Relaxed point defects in CaIn2O4 (Fd-3m)

Each is one defect in a periodic cell, named by the atoms that it adds and removes. Nearby atoms may have rearranged, and its site needn't be the most stable one. Unless it was free, the lattice is the bulk crystal's, which may come from another functional.

One interstitial H atom (Ca12HIn24O48, charge +1), relaxed in r2SCAN:
85
Lattice="-9.2799 -4.64 4.64 -4.64 4.64 9.2799 -4.64 9.2799 -4.64" pbc="T T T"
In -4.629 6.952 -2.335
In -6.958 9.28 -2.319
O -6.821 7.086 -2.196
O -11.423 4.471 -0.166
O -4.738 7.097 -0.15
O -6.804 9.157 -0.131
In -2.332 2.328 0.003
In -9.256 4.635 -0.012
In -6.924 6.969 -0.018
O -4.511 2.185 0.147
O -7.085 4.79 0.139
O -9.152 6.842 0.166
Ca -12.849 5.647 0.974
Ca -8.11 1.156 1.165
Ca -8.126 10.421 1.152
O -4.504 0.126 2.201
O -11.722 2.186 2.164
O -2.447 2.186 2.196
O -9.154 4.809 2.194
O -7.009 6.835 2.179
In -4.634 2.313 2.335
In -6.931 4.635 2.318
In -9.138 6.958 2.319
O -14.042 4.502 2.434
O -9.451 9.081 2.421
O -9.409 -0.123 2.456
O -6.832 2.458 2.451
O -4.755 4.5 2.463
O -11.812 7.087 2.469
H -12.726 7.206 2.795
Ca -5.803 -1.152 3.484
Ca -10.44 3.476 3.472
Ca -5.741 8.139 3.477
O -9.409 7.073 4.448
O -9.426 -2.178 4.503
O -11.475 -0.124 4.511
O -4.78 2.449 4.528
O -6.836 4.52 4.504
O -11.44 9.126 4.488
In -9.286 0.001 4.649
In -6.973 2.332 4.63
In -13.888 4.65 4.615
In -9.262 9.288 4.628
In -4.648 4.644 4.655
O -13.72 6.863 4.711
O -7.091 9.39 4.747
O -9.135 11.472 4.74
O -7.09 0.136 4.791
O -9.16 2.187 4.78
O -11.692 4.793 4.785
In -11.529 6.96 4.777
Ca -12.76 1.161 5.809
Ca -8.114 5.795 5.809
Ca -12.744 10.436 5.785
O -7.103 2.229 6.826
O -13.772 4.796 6.797
O -9.148 9.399 6.804
O -9.139 0.114 6.856
O -4.502 4.777 6.852
O -11.713 6.837 6.897
In -16.228 9.273 6.944
In -6.956 0.091 6.959
In -9.298 2.327 6.963
In -11.597 4.63 6.986
In -13.913 6.968 6.95
O -11.477 2.447 7.106
O -9.412 4.516 7.099
O -16.094 7.075 7.057
O -6.836 7.095 7.09
O -14.031 9.149 7.076
Ca -10.499 -1.138 8.137
Ca -5.812 3.494 8.113
Ca -10.412 8.142 8.159
O -14.031 7.085 9.142
O -9.404 2.447 9.151
O -11.466 4.5 9.164
In -11.595 2.322 9.301
In -9.275 4.639 9.29
In -16.213 6.933 9.256
O -11.746 0.141 9.422
O -13.785 2.19 9.42
O -7.08 4.777 9.417
O -11.728 2.184 11.491
In -13.922 2.33 11.596
In -16.233 4.64 11.597

One interstitial H atom (Ca12HIn24O48, charge -1), loosely relaxed in r2SCAN:
85
Lattice="-9.2799 -4.64 4.64 -4.64 4.64 9.2799 -4.64 9.2799 -4.64" pbc="T T T"
In -4.648 6.945 -2.322
O -6.846 7.064 -2.199
O -6.854 9.133 -0.156
O -11.472 4.504 -0.127
O -4.785 7.08 -0.141
In -2.303 2.296 -0.037
In -9.282 4.622 -0.009
In -6.978 6.948 -0.005
O -4.512 2.182 0.072
O -7.093 4.749 0.128
O -9.162 6.798 0.123
Ca -8.116 1.168 1.171
Ca -12.773 5.797 1.153
Ca -8.168 10.461 1.191
O -4.519 0.107 2.132
O -2.434 2.169 2.127
O -11.724 2.179 2.189
In -4.643 2.316 2.238
O -9.154 4.737 2.189
O -7.094 6.79 2.185
In -2.335 -0.019 2.288
In -6.958 4.61 2.33
In -9.295 6.907 2.329
In -11.577 9.313 2.338
O -9.404 -0.132 2.438
O -14.063 4.499 2.438
O -4.776 4.526 2.419
O -6.84 2.439 2.473
O -11.495 7.081 2.454
O -9.389 9.022 2.462
Ca -5.778 -1.148 3.482
Ca -10.442 3.462 3.486
Ca -5.814 8.098 3.461
O -4.685 2.436 4.33
O -9.395 -2.186 4.488
O -11.461 -0.144 4.493
O -6.803 4.487 4.53
O -9.421 7.047 4.539
O -11.465 9.138 4.522
In -9.257 -0.004 4.634
In -13.952 4.636 4.624
In -4.615 4.596 4.639
In -11.612 6.948 4.628
In -9.272 9.262 4.623
O -9.136 2.17 4.737
In -6.869 2.308 4.73
O -7.057 0.129 4.793
O -11.761 4.753 4.758
O -13.801 6.823 4.758
O -7.082 9.399 4.761
O -9.147 11.451 4.815
Ca -12.774 1.138 5.764
Ca -8.114 5.761 5.813
Ca -12.781 10.448 5.761
H -4.986 2.225 6.649
O -9.172 0.074 6.817
O -13.817 4.762 6.814
O -4.495 4.839 6.827
O -11.756 6.825 6.819
O -9.142 9.389 6.825
O -7.293 2.195 6.897
In -9.373 2.286 6.934
In -11.637 4.637 6.95
In -6.956 9.275 6.95
In -13.929 6.96 6.951
O -11.529 2.442 7.075
O -9.47 4.506 7.06
O -16.073 7.094 7.087
O -6.829 7.092 7.063
O -14.046 9.158 7.082
Ca -10.471 -1.193 8.105
Ca -5.762 3.418 8.054
Ca -10.457 8.116 8.088
O -9.467 2.44 9.141
O -11.492 4.517 9.134
In -9.283 4.619 9.236
O -14.051 7.08 9.151
In -11.625 2.322 9.282
In -16.253 6.953 9.266
O -11.715 0.131 9.408
O -13.795 2.178 9.384
O -7.097 4.749 9.369
O -11.711 2.207 11.47
In -11.607 0 11.601
In -13.912 2.332 11.579

One interstitial H atom (Ca12HIn24O48, atomic moments summing to 0.7 μB), relaxed in r2SCAN:
85
Lattice="-9.2799 -4.64 4.64 -4.64 4.64 9.2799 -4.64 9.2799 -4.64" pbc="T T T"
In -4.636 6.964 -2.321
In -6.959 9.273 -2.325
O -6.826 7.086 -2.191
O -11.46 4.514 -0.128
O -4.761 7.09 -0.133
O -6.81 9.148 -0.135
In -2.326 2.31 -0.004
In -9.269 4.636 0.004
In -6.951 6.96 -0.001
O -4.512 2.186 0.127
O -7.077 4.767 0.134
O -9.136 6.815 0.134
Ca -8.111 1.15 1.168
Ca -12.757 5.802 1.156
Ca -8.079 10.431 1.18
O -4.507 0.114 2.158
O -11.726 2.189 2.192
O -2.451 2.182 2.189
O -9.137 4.769 2.195
O -7.078 6.831 2.19
In -4.636 2.306 2.322
In -6.951 4.639 2.319
In -9.269 6.962 2.322
In -11.589 9.274 2.31
O -9.418 -0.132 2.449
O -14.046 4.512 2.445
O -11.46 7.09 2.444
O -6.821 2.444 2.46
O -4.765 4.501 2.451
O -9.396 9.151 2.474
Ca -5.784 -1.197 3.462
Ca -10.439 3.485 3.476
Ca -5.797 8.131 3.478
O -9.419 -2.195 4.509
O -11.484 -0.138 4.508
O -4.749 2.484 4.523
O -6.827 4.51 4.509
O -9.406 7.088 4.513
O -11.467 9.151 4.502
In -9.308 -0.004 4.64
H -5.195 0.566 4.635
In -6.968 2.324 4.637
In -13.912 4.642 4.635
In -4.636 4.663 4.638
In -11.595 6.963 4.635
In -9.277 9.281 4.646
O -7.13 0.106 4.752
O -9.156 2.187 4.767
O -11.726 4.774 4.766
O -13.785 6.835 4.769
O -7.086 9.414 4.771
O -9.143 11.474 4.771
Ca -12.763 1.156 5.801
Ca -8.118 5.796 5.799
Ca -12.753 10.436 5.795
O -9.147 0.122 6.827
O -7.086 2.18 6.815
O -13.785 4.775 6.826
O -4.507 4.773 6.828
O -11.721 6.83 6.826
O -9.149 9.413 6.829
In -9.28 2.31 6.956
In -11.597 4.638 6.954
In -13.907 6.965 6.963
In -16.235 9.28 6.96
In -6.963 9.278 6.957
O -11.469 2.447 7.085
O -9.407 4.5 7.081
O -16.091 7.1 7.102
O -6.832 7.089 7.086
O -14.042 9.155 7.093
Ca -10.443 -1.162 8.117
Ca -5.794 3.473 8.108
Ca -10.436 8.121 8.117
O -9.407 2.443 9.142
O -11.468 4.508 9.141
O -14.036 7.088 9.157
In -11.597 2.321 9.275
In -9.276 4.635 9.266
In -16.231 6.964 9.285
O -11.725 0.133 9.408
O -13.79 2.2 9.406
O -7.084 4.762 9.4
O -11.738 2.183 11.458
In -13.922 2.321 11.6
